Relaxed structures: Fm-3m Au(111) on I4/mcm Mo5Ge3(110)

5 cells of Au(111) on 1 of Mo5Ge3(110), with [1-21] along [001]; the film is strained by −1.6% and −4.3% in the plane and +4.0% along its normal. The learned potential PET-MAD placed the film on the substrate, for up to three pairs of terminations. DFT then relaxed up to 6 Å on each side of the interface, with the rest of the substrate held and the rest of the film rigid, and the same atoms of each slab alone.

The strained slab of Fm-3m Au(111) alone (Au25), relaxed in r2SCAN+rVV10:
25
Lattice="4.953 0 0 2.4765 6.952 0 0 0 24" pbc="T T F"
Au 3.782 0.22 7.062
Au 1.306 1.61 7.062
Au 3.782 3.001 7.062
Au 6.258 4.391 7.062
Au 3.782 5.782 7.062
Au 0.478 0.224 9.565
Au 2.954 1.614 9.565
Au 5.431 3.004 9.565
Au 2.954 4.395 9.565
Au 5.431 5.785 9.565
Au 2.128 0.213 12.006
Au 4.605 1.604 12.006
Au 2.128 2.994 12.006
Au 4.605 4.385 12.006
Au 2.128 5.775 12.006
Au 3.78 0.207 14.482
Au 1.303 1.598 14.482
Au 3.78 2.988 14.482
Au 6.256 4.379 14.482
Au 3.78 5.769 14.482
Au 0.476 0.208 17.023
Au 2.953 1.598 17.023
Au 5.429 2.989 17.023
Au 2.953 4.379 17.023
Au 5.429 5.769 17.023

The interface (Au25Ge12Mo20), relaxed in r2SCAN+rVV10:
57
Lattice="4.953 0 0 2.4765 6.952 0 0 0 38.4" pbc="T T F"
Ge 3.707 0 6.574
Ge 4.962 3.472 7.34
Mo 2.499 2.094 7.585
Mo 2.456 4.859 7.588
Mo 5.069 1.089 8.501
Mo 4.838 5.86 8.509
Mo 3.731 3.465 9.832
Mo 6.174 3.487 9.835
Ge 2.513 1.117 9.898
Ge 2.438 5.838 9.897
Mo 4.955 1.069 11.219
Mo 4.948 5.884 11.218
Ge 4.953 3.476 12.189
Mo 2.477 2.135 12.27
Mo 2.477 4.817 12.27
Ge 1.238 0 13.329
Ge 3.715 0 13.329
Mo 4.953 2.135 14.389
Mo 4.953 4.817 14.389
Ge 2.477 3.476 14.47
Mo 2.505 1.069 15.459
Mo 2.455 5.882 15.463
Ge 4.995 1.126 16.799
Mo 1.246 3.478 16.808
Mo 3.706 3.477 16.815
Ge 4.92 5.827 16.803
Mo 2.566 1.145 18.109
Mo 2.402 5.811 18.114
Mo 4.945 2.203 19.131
Mo 4.982 4.742 19.136
Ge 2.467 3.485 19.305
Ge 1.259 0.011 20.014
Au 6.2 6.946 20.565
Au 3.563 2.761 21.598
Au 6.11 4.315 21.753
Au 1.021 1.502 22.043
Au 3.675 5.572 22.092
Au 2.984 1.418 24.096
Au 2.925 4.169 24.335
Au 5.462 5.622 24.304
Au 0.478 0.041 24.417
Au 5.409 2.843 24.388
Au 2.165 0.01 26.789
Au 4.641 1.401 26.789
Au 2.165 2.791 26.789
Au 4.641 4.181 26.789
Au 2.165 5.572 26.789
Au 3.816 0.004 29.265
Au 1.339 1.395 29.265
Au 3.816 2.785 29.265
Au 6.293 4.175 29.265
Au 3.816 5.566 29.265
Au 0.513 0.005 31.806
Au 2.989 1.395 31.806
Au 5.466 2.785 31.806
Au 2.989 4.176 31.806
Au 5.466 5.566 31.806

The interface (Au25Ge12Mo20), relaxed in r2SCAN+rVV10:
57
Lattice="4.953 0 0 2.4765 6.952 0 0 0 38.4" pbc="T T F"
Ge 4.96 3.475 6.752
Mo 2.48 2.276 7.031
Mo 2.482 4.679 7.033
Mo 4.955 1.153 7.929
Mo 4.956 5.801 7.933
Ge 2.473 1.099 9.241
Mo 3.724 3.475 9.214
Mo 6.177 3.477 9.213
Ge 2.476 5.855 9.241
Mo 4.951 1.083 10.571
Mo 4.954 5.869 10.57
Mo 2.477 2.139 11.621
Ge 4.952 3.477 11.575
Mo 2.477 4.812 11.622
Ge 1.238 0 12.698
Ge 3.715 0 12.698
Mo 4.953 2.135 13.757
Ge 2.477 3.476 13.838
Mo 4.953 4.817 13.757
Mo 2.496 1.058 14.81
Mo 2.463 5.898 14.806
Ge 4.973 1.146 16.162
Mo 1.273 3.483 16.209
Mo 3.721 3.475 16.194
Ge 4.953 5.809 16.163
Mo 2.501 1.126 17.449
Mo 2.469 5.832 17.457
Mo 4.959 2.157 18.558
Mo 5.007 4.804 18.564
Ge 2.54 3.481 18.651
Ge 3.73 0.05 19.523
Ge 3.727 6.91 19.504
Au 6.158 3.458 20.868
Au 3.739 2.062 21.357
Au 3.735 4.861 21.354
Au 1.25 0.772 21.906
Au 6.199 6.149 21.916
Au 2.73 3.456 23.603
Au 2.814 0.726 24.211
Au 5.244 2.105 24.163
Au 5.243 4.813 24.159
Au 2.81 6.192 24.219
Au 4.424 0.648 26.594
Au 1.947 2.038 26.594
Au 4.424 3.429 26.594
Au 1.947 4.819 26.594
Au 4.424 6.209 26.594
Au 1.122 0.642 29.07
Au 3.599 2.032 29.07
Au 6.075 3.423 29.07
Au 3.599 4.813 29.07
Au 6.075 6.203 29.07
Au 2.772 0.642 31.611
Au 5.248 2.033 31.611
Au 2.772 3.423 31.611
Au 5.248 4.814 31.611
Au 2.772 6.204 31.611
